Relaxed crystal structures

Sb2SiTe4 (R-3m), relaxed in rev-vdW-DF2:
{"group": "R-3m", "cell": {"a": 4.252, "c": 40.769}, "sites": [["Sb", "6c", 0, 0, 0.4228], ["Si", "3a", 0, 0, 0], ["Te", "6c", 0, 0, 0.1324], ["Te", "6c", 0, 0, 0.2941]]}

Ba2Sb2Te3 (R-3m), relaxed in rev-vdW-DF2:
{"group": "R-3m", "cell": {"a": 5.197, "c": 38.745}, "sites": [["Te", "3a", 0, 0, 0], ["Ba", "6c", 0, 0, 0.3833], ["Te", "6c", 0, 0, 0.2395], ["Sb", "6c", 0, 0, 0.167]]}

Ra2Sb2Te3 (R-3m), relaxed in rev-vdW-DF2:
{"group": "R-3m", "cell": {"a": 5.263, "c": 39.8}, "sites": [["Te", "3a", 0, 0, 0], ["Ra", "6c", 0, 0, 0.384], ["Te", "6c", 0, 0, 0.2376], ["Sb", "6c", 0, 0, 0.1672]]}

K2Sb2Te3 (R-3m), relaxed in rev-vdW-DF2:
{"group": "R-3m", "cell": {"a": 5.311, "c": 35.431}, "sites": [["Te", "3a", 0, 0, 0], ["K", "6c", 0, 0, 0.3805], ["Te", "6c", 0, 0, 0.0878], ["Sb", "6c", 0, 0, 0.1695]]}

Bi2Sb2Te3 (R-3m), relaxed in rev-vdW-DF2:
{"group": "R-3m", "cell": {"a": 4.411, "c": 42.028}, "sites": [["Te", "3a", 0, 0, 0], ["Bi", "6c", 0, 0, 0.2848], ["Te", "6c", 0, 0, 0.4234], ["Sb", "6c", 0, 0, 0.1487]]}

Pb2Sb2Te3 (R-3m), relaxed in rev-vdW-DF2:
{"group": "R-3m", "cell": {"a": 5.037, "c": 35.881}, "sites": [["Te", "3a", 0, 0, 0], ["Pb", "6c", 0, 0, 0.3807], ["Te", "6c", 0, 0, 0.2443], ["Sb", "6c", 0, 0, 0.1649]]}

Sr2Sb2Te3 (R-3m), relaxed in rev-vdW-DF2:
{"group": "R-3m", "cell": {"a": 5.082, "c": 37.056}, "sites": [["Te", "3a", 0, 0, 0], ["Sr", "6c", 0, 0, 0.3822], ["Te", "6c", 0, 0, 0.2425], ["Sb", "6c", 0, 0, 0.1665]]}

In2Sb2Te3 (R-3m), relaxed in rev-vdW-DF2:
{"group": "R-3m", "cell": {"a": 4.3, "c": 40.686}, "sites": [["Te", "3a", 0, 0, 0], ["In", "6c", 0, 0, 0.2863], ["Te", "6c", 0, 0, 0.4192], ["Sb", "6c", 0, 0, 0.1476]]}

Ba2Sb2Te3 (R-3m), relaxed in r2SCAN+rVV10:
{"group": "R-3m", "cell": {"a": 5.19, "c": 38.893}, "sites": [["Te", "3a", 0, 0, 0], ["Ba", "6c", 0, 0, 0.3836], ["Te", "6c", 0, 0, 0.2388], ["Sb", "6c", 0, 0, 0.1673]]}

Sr2Sb2Te3 (C2/c), relaxed in rev-vdW-DF2:
{"group": "C2/c", "cell": {"a": 25.796, "b": 4.621, "c": 8.678, "beta": 98.14}, "sites": [["Sr", "8f", 0.074, 0.2414, 0.4545], ["Sb", "8f", 0.246, 0.0213, 0.1441], ["Te", "4e", 0, 0.7381, 0.25], ["Te", "8f", 0.1424, 0.2538, 0.1627]]}
